Relaxed structures: P2/c LuTaO4(010) on C2/c LuNbO4(010)

1 cell of LuTaO4(010) on 1 of LuNbO4(010), with [100] along [001]; the film is strained by +1.7% and −1.9% in the plane and +0.6% along its normal. The learned potential PET-MAD placed the film on the substrate, for up to three pairs of terminations. DFT then relaxed up to 6 Å on each side of the interface, with the rest of the substrate held and the rest of the film rigid, and the same atoms of each slab alone.

The interface (16 Lu, 8 Nb, 64 O and 8 Ta atoms), relaxed in r2SCAN+rVV10:
96
Lattice="5.0189 0 0 0.3461 5.1506 0 0 0 56" pbc="T T F"
O 2.729 1.109 6.828
O 5.15 4.057 6.832
Lu 1.424 2.579 7.828
Nb 3.762 0.005 7.86
O 4.988 1.246 8.704
O 2.89 3.906 8.698
O 2.425 1.306 9.5
O 0.434 3.845 9.504
Nb 1.255 0.002 10.28
Lu 3.938 2.576 10.515
O 5.065 0.864 11.394
O 2.81 4.286 11.392
O 2.639 1.707 12.236
O 5.235 3.443 12.236
Lu 3.764 0 13.146
Nb 1.428 2.575 13.344
O 0.281 1.284 14.18
O 2.575 3.867 14.18
O 2.79 1.284 14.862
O 5.084 3.867 14.862
Nb 3.937 2.575 15.698
Lu 1.255 0 15.895
O 0.13 1.707 16.806
O 2.726 3.443 16.806
O 2.553 0.868 17.591
O 0.303 4.283 17.591
Lu 1.428 2.575 18.502
Nb 3.764 0 18.699
O 4.911 1.291 19.535
O 2.963 3.86 19.535
O 2.402 1.291 20.217
O 0.454 3.86 20.217
Nb 1.255 0 21.053
Lu 3.937 2.575 21.25
O 5.062 0.868 22.161
O 2.812 4.283 22.161
O 2.641 1.71 22.947
O 5.232 3.442 22.947
Lu 3.764 0.001 23.859
Nb 1.427 2.577 24.052
O 0.283 1.287 24.894
O 2.57 3.868 24.894
O 2.793 1.28 25.572
O 5.078 3.876 25.572
Nb 3.934 2.579 26.401
Lu 1.252 0.004 26.619
O 0.134 1.723 27.512
O 2.716 3.436 27.511
O 2.56 0.862 28.317
O 0.289 4.298 28.318
Lu 1.425 2.58 29.175
Ta 3.761 0.005 29.467
O 5.027 1.266 30.249
O 2.84 3.896 30.249
O 2.653 1.321 30.926
O 5.214 3.842 30.926
Ta 3.932 2.582 31.688
Lu 1.25 0.007 32.025
O 0.123 1.742 32.844
O 2.724 3.422 32.843
O 2.546 0.838 33.703
O 0.301 4.327 33.703
Lu 1.423 2.582 34.494
Ta 3.76 0.007 34.869
O 5.024 1.31 35.602
O 2.842 3.854 35.602
O 2.669 1.279 36.322
O 5.197 3.885 36.322
Ta 3.933 2.582 37.055
Lu 1.25 0.007 37.429
O 0.128 1.751 38.22
O 2.719 3.414 38.22
O 2.546 0.838 39.11
O 0.301 4.327 39.11
Lu 1.423 2.582 39.901
Ta 3.76 0.007 40.275
O 5.024 1.31 41.008
O 2.842 3.854 41.008
O 2.669 1.279 41.728
O 5.197 3.885 41.728
Ta 3.933 2.582 42.461
Lu 1.25 0.007 42.835
O 0.128 1.751 43.626
O 2.719 3.414 43.626
O 2.566 0.856 44.535
O 5.297 4.308 44.532
Lu 1.423 2.583 45.343
Ta 3.76 0.006 45.685
O 5.024 1.269 46.41
O 2.841 3.893 46.41
O 2.639 1.335 47.211
O 5.225 3.829 47.209
Ta 3.929 2.584 47.996
Lu 1.245 0.011 48.14
O 4.957 1.491 49.066
O 2.907 3.683 49.065

The strained slab of P2/c LuTaO4(010) alone (8 Lu, 32 O and 8 Ta atoms), relaxed in r2SCAN+rVV10:
48
Lattice="5.0189 0 0 0.3461 5.1506 0 0 0 34.56" pbc="T T F"
O 2.729 1.12 6.94
O 5.131 4.056 6.94
Lu 1.42 2.588 7.872
Ta 3.757 0.013 7.995
O 5.06 1.258 8.777
O 2.801 3.916 8.777
O 2.661 1.323 9.57
O 5.2 3.849 9.57
Ta 3.931 2.587 10.299
Lu 1.248 0.011 10.626
O 0.118 1.734 11.437
O 2.724 3.439 11.437
O 2.543 0.842 12.319
O 0.299 4.331 12.319
Lu 1.421 2.586 13.11
Ta 3.758 0.011 13.484
O 5.021 1.314 14.217
O 2.84 3.859 14.217
O 2.667 1.283 14.937
O 5.194 3.889 14.937
Ta 3.93 2.586 15.67
Lu 1.248 0.011 16.044
O 0.126 1.755 16.835
O 2.716 3.418 16.835
O 2.543 0.842 17.725
O 0.299 4.331 17.725
Lu 1.421 2.586 18.516
Ta 3.758 0.011 18.89
O 5.021 1.314 19.623
O 2.84 3.859 19.623
O 2.667 1.283 20.343
O 5.194 3.889 20.343
Ta 3.93 2.586 21.076
Lu 1.248 0.011 21.45
O 0.126 1.755 22.241
O 2.716 3.418 22.241
O 2.564 0.86 23.15
O 5.295 4.312 23.147
Lu 1.421 2.588 23.958
Ta 3.757 0.01 24.301
O 5.022 1.273 25.025
O 2.839 3.897 25.026
O 2.636 1.339 25.826
O 5.223 3.833 25.824
Ta 3.927 2.589 26.611
Lu 1.243 0.015 26.756
O 4.954 1.495 27.681
O 2.905 3.687 27.68
